Relaxed structures from a DFT study of N on O's site in amorphous Ga-Zn oxide (Ga:Zn = 1:1)

They can include metastable forms and reference structures, such as a clean host or a free molecule. Learned potentials proposed many of the starting structures, and made any amorphous part.

A periodic cell (Ga36NO89Zn36, charge -1), relaxed in r2SCAN:
162
Lattice="12.65 0 0 0 12.65 0 0 0 12.65" pbc="T T T"
O 5.42 3.479 0.087
O 7.888 7.212 0.111
O 7.195 10.033 0.151
Zn 10.713 0.15 0.341
O 5.64 0.476 0.443
O 10.185 9.219 0.354
Ga 6.521 8.366 0.607
O 11.171 6.553 0.741
Ga 3.953 12.333 0.705
Ga 9.27 3.15 0.795
O 4.293 10.534 0.934
Zn 7.102 11.884 0.922
O 10.7 1.975 1.018
Ga 3.983 4.24 0.969
Ga 6.165 2.133 1.078
O 2.603 3.001 1.137
Zn 9.543 7.515 1.098
Zn 2.583 9.468 1.158
Zn 11.722 9.876 1.214
O 0.939 10.588 1.221
O 1.153 5.886 1.335
O 7.902 2.182 1.662
O 9.658 4.532 1.935
Ga 12.06 5.588 2.029
O 11.339 11.821 1.95
O 4.028 5.64 2.136
O 0.635 1.173 2.294
O 3.374 0.294 2.356
O 6.18 8.331 2.419
Ga 0.499 11.972 2.375
Ga 2.396 1.822 2.533
Ga 11.729 2.237 2.473
Ga 2.381 6.415 2.562
O 5.2 2.495 2.652
O 2.432 8.256 2.66
O 12.415 3.907 2.785
O 6.501 11.931 2.845
Zn 5.519 6.601 3.006
O 9.156 7.219 3.018
O 11.716 9.215 3.086
Zn 5.314 10.151 3.076
O 6.777 5.108 3.193
Ga 8.637 5.369 3.18
Zn 5.09 0.548 3.302
Zn 8.573 1.801 3.51
O 8.884 10.049 3.526
Zn 10.445 11.081 3.472
O 11.838 6.442 3.698
Zn 0.921 9.282 3.728
Ga 6.032 3.574 3.94
Ga 10.708 7.908 3.897
Zn 7.727 8.532 3.886
O 10.663 2.185 4.029
O 1.036 11.258 3.973
O 9.138 0.065 4.063
O 2.327 2.47 4.228
O 2.019 5.62 4.202
O 3.765 10.35 4.189
Ga 7.761 11.392 4.236
Zn 1.062 3.88 4.305
Zn 3.393 8.562 4.631
O 6.541 9.937 4.671
O 7.227 2.466 4.763
Zn 10.922 4.052 4.813
O 9.2 4.761 4.8
O 4.643 7.009 4.783
O 4.546 0.781 5.164
O 4.668 3.841 5.188
Zn 0.5 6.486 5.234
O 11.233 11.619 5.206
Ga 10.639 0.784 5.34
O 1.546 8.277 5.295
Zn 3.565 5.451 5.383
O 7.535 7.289 5.353
Ga 3.639 2.337 5.543
Zn 3.588 11.642 5.598
Ga 0.442 11.85 5.617
O 12.534 4.423 5.724
O 10.636 8.401 5.682
Zn 6.39 1.097 5.913
O 12.535 1.066 5.916
O 7.326 12.083 6.029
Zn 8.469 5.849 6.201
Ga 5.946 7.049 6.151
Zn 10.868 10.189 6.537
Zn 6.262 10.295 6.501
O 2.022 12.374 6.547
O 9.647 1.204 6.801
O 2.613 2.567 7.105
O 6.603 5.469 7.114
Zn 1.036 8.598 7.132
O 0.226 10.479 7.061
O 4.583 10.959 7.084
Ga 1.21 1.296 7.199
O 3.131 5.655 7.229
O 12.6 6.855 7.162
Ga 10.841 7.41 7.258
Zn 6.987 3.591 7.378
O 9.87 5.912 7.441
O 5.162 8.066 7.413
Ga 8.569 12.411 7.406
O 5.927 2.07 7.501
Zn 12.534 4.842 7.597
O 9.543 10.901 7.651
O 7.122 9.793 8.121
Zn 3.47 7.304 8.236
Ga 2.953 4.123 8.257
O 10.426 8.625 8.547
Zn 9.637 2.007 8.639
Ga 1.059 11.289 8.567
O 2.114 8.566 8.69
O 0.513 0.488 8.765
O 8.434 3.618 8.77
Ga 8.796 9.554 8.815
Ga 4.386 11.157 8.838
O 11.345 3.795 8.87
O 1.271 4.264 8.893
Zn 5.881 5.552 8.937
N 8.023 0.518 9.008
Ga 6.321 1.172 9.114
Zn 9.852 4.997 9.127
Ga 6.033 8.582 9.084
O 4.484 4.237 9.245
O 2.671 11.595 9.36
O 5.005 0.054 9.636
O 4.903 7.045 9.699
O 7.696 8.1 9.854
O 4.978 9.827 9.964
O 0.361 10.319 9.988
O 10.478 1.044 10.063
Zn 11.281 9.47 10.142
Ga 0.016 3.754 10.155
Zn 3.258 0.552 10.294
Ga 12.198 0.773 10.393
O 9.478 10.36 10.427
O 6.259 2.5 10.454
Ga 7.721 3.599 10.534
O 7.017 5.319 10.532
Ga 1.423 8.616 10.451
Zn 9.006 12.491 10.492
O 3.176 2.381 10.737
O 9.87 6.211 10.667
Ga 4.655 3.404 10.914
Ga 8.121 6.73 10.984
O 2.332 7.065 11.022
O 12.316 8.023 10.969
O 0.353 2.264 11.13
Ga 4.104 6.745 11.323
O 12.579 5.065 11.419
Ga 11.463 6.52 11.564
O 9.02 3.375 11.704
Zn 4.308 9.736 11.719
O 2.331 9.628 11.8
O 12.19 12.269 11.814
O 3.615 5.018 11.926
Zn 1.178 11.24 11.855
Zn 1.612 5.67 12.106
O 2.58 0.089 12.195
Zn 1.936 2.058 12.191
Ga 8.929 10.241 12.198
O 4.929 7.947 12.435
O 8.888 12.109 12.509

A periodic cell (Ga36NO89Zn36, charge -1), relaxed in HSE06:
162
Lattice="12.65 0 0 0 12.65 0 0 0 12.65" pbc="T T T"
O 5.412 3.474 0.081
O 7.886 7.219 0.102
O 7.201 10.028 0.158
Zn 10.716 0.153 0.342
O 5.639 0.477 0.448
O 10.182 9.212 0.356
Ga 6.523 8.367 0.609
O 11.167 6.527 0.737
Ga 3.953 12.337 0.703
Ga 9.262 3.147 0.802
O 4.285 10.543 0.919
Zn 7.099 11.881 0.915
O 10.691 1.975 1.03
Ga 3.979 4.24 0.961
Ga 6.162 2.136 1.07
O 2.603 3 1.131
Zn 9.543 7.5 1.096
Zn 2.58 9.485 1.161
Zn 11.712 9.874 1.23
O 0.933 10.598 1.222
O 1.161 5.892 1.342
O 7.895 2.168 1.653
O 9.623 4.523 1.942
Ga 12.076 5.601 2.031
O 11.334 11.814 1.951
O 4.026 5.639 2.127
O 3.372 0.308 2.344
O 0.625 1.171 2.297
O 6.184 8.325 2.418
Ga 0.487 11.972 2.377
Ga 2.384 1.823 2.523
Ga 11.726 2.243 2.475
O 5.204 2.501 2.641
Ga 2.388 6.421 2.563
O 2.427 8.257 2.657
O 12.406 3.913 2.774
O 6.501 11.931 2.848
Zn 5.517 6.596 3.011
O 9.163 7.215 3.022
O 11.712 9.213 3.093
Zn 5.327 10.15 3.094
O 6.775 5.104 3.209
Ga 8.63 5.37 3.192
Zn 5.087 0.557 3.29
Zn 8.563 1.785 3.502
O 8.885 10.051 3.54
Zn 10.441 11.088 3.483
O 11.846 6.456 3.69
Zn 0.918 9.286 3.729
Ga 6.026 3.569 3.936
Ga 10.707 7.908 3.899
Zn 7.728 8.535 3.891
O 10.673 2.177 4.035
O 1.02 11.264 3.973
O 9.14 0.062 4.068
O 2.318 2.478 4.211
O 2.023 5.627 4.199
O 3.77 10.343 4.191
Ga 7.761 11.393 4.236
Zn 1.055 3.896 4.291
Zn 3.384 8.558 4.632
O 7.217 2.457 4.744
O 6.55 9.942 4.678
Zn 10.915 4.036 4.82
O 9.204 4.772 4.808
O 4.643 7.007 4.79
O 4.545 0.789 5.154
O 4.657 3.828 5.176
Zn 0.498 6.493 5.228
O 11.235 11.623 5.214
Ga 10.641 0.783 5.347
O 1.542 8.283 5.298
Zn 3.568 5.447 5.382
O 7.52 7.286 5.35
Ga 3.621 2.332 5.524
Zn 3.596 11.643 5.598
Ga 0.442 11.856 5.619
O 12.532 4.43 5.717
O 10.635 8.4 5.681
Zn 6.383 1.105 5.914
O 12.529 1.063 5.932
O 7.326 12.089 6.024
Zn 8.46 5.856 6.201
Ga 5.942 7.041 6.157
Zn 10.869 10.193 6.542
Zn 6.272 10.307 6.509
O 2.024 12.387 6.521
O 9.64 1.192 6.798
O 2.613 2.562 7.095
O 6.598 5.462 7.117
Zn 1.026 8.602 7.136
O 0.233 10.491 7.068
O 4.585 10.952 7.083
Ga 1.215 1.287 7.199
O 3.152 5.647 7.231
O 12.588 6.861 7.155
Ga 10.833 7.412 7.255
Zn 6.987 3.591 7.402
O 5.172 8.05 7.427
Ga 8.565 12.401 7.4
O 5.947 2.061 7.513
O 9.838 5.943 7.459
Zn 12.56 4.854 7.592
O 9.534 10.895 7.648
O 7.128 9.785 8.125
Ga 2.971 4.115 8.249
Zn 3.473 7.3 8.25
O 10.427 8.635 8.537
Zn 9.598 1.976 8.642
Ga 1.046 11.29 8.584
O 2.098 8.546 8.697
O 0.515 0.488 8.764
O 8.439 3.61 8.784
Ga 8.796 9.551 8.817
Ga 4.382 11.152 8.832
O 11.374 3.837 8.866
O 1.297 4.27 8.887
Zn 5.878 5.563 8.946
N 8.025 0.498 9.008
Ga 6.331 1.164 9.122
Zn 9.858 4.995 9.122
Ga 6.035 8.586 9.086
O 4.495 4.228 9.242
O 2.67 11.6 9.336
O 5.013 0.044 9.624
O 4.902 7.048 9.712
O 7.695 8.094 9.849
O 4.974 9.827 9.956
O 0.356 10.316 9.995
O 10.482 1.047 10.059
Ga 0.037 3.775 10.144
Zn 11.281 9.453 10.138
Zn 3.278 0.542 10.296
Ga 12.2 0.793 10.389
O 9.474 10.345 10.432
O 6.266 2.497 10.454
Ga 7.721 3.601 10.542
O 7.028 5.319 10.528
Ga 1.42 8.613 10.458
Zn 9.027 12.47 10.484
O 3.191 2.375 10.732
O 9.87 6.21 10.672
Ga 4.661 3.399 10.908
Ga 8.124 6.731 10.981
O 2.342 7.079 11.043
O 12.316 8.012 10.971
O 0.364 2.28 11.108
Ga 4.108 6.747 11.333
O 12.594 5.075 11.411
Ga 11.462 6.511 11.563
O 9.006 3.374 11.718
Zn 4.296 9.728 11.712
O 2.322 9.63 11.798
O 12.199 12.294 11.809
O 3.622 5.022 11.926
Zn 1.176 11.248 11.861
Zn 1.617 5.683 12.112
O 2.591 0.092 12.187
Zn 1.944 2.057 12.176
Ga 8.931 10.234 12.204
O 4.937 7.95 12.434
O 8.895 12.096 12.505
